Relaxed crystal structures

CeCoSi2 (Cmcm), relaxed in PBE:
{"group": "Cmcm", "cell": {"a": 4.059, "b": 16.453, "c": 4.026}, "sites": [["Ce", "4c", 0, 0.109, 0.25], ["Co", "4c", 0, 0.3216, 0.25], ["Si", "4c", 0, 0.4591, 0.25], ["Si", "4c", 0, 0.7503, 0.25]]}

CeNiSi2 (Cmcm), relaxed in PBE:
{"group": "Cmcm", "cell": {"a": 4.11, "b": 16.296, "c": 4.059}, "sites": [["Ce", "4c", 0, 0.1062, 0.25], ["Ni", "4c", 0, 0.3193, 0.25], ["Si", "4c", 0, 0.4602, 0.25], ["Si", "4c", 0, 0.7507, 0.25]]}

CeTcB2 (Pnma), relaxed in r2SCAN:
{"group": "Pnma", "cell": {"a": 5.938, "b": 5.41, "c": 6.461}, "sites": [["Ce", "4c", -0.0007, 0.25, 0.6537], ["Tc", "4c", 0.1871, 0.25, 0.1851], ["B", "8d", 0.3758, 0.0845, 0.4608]]}
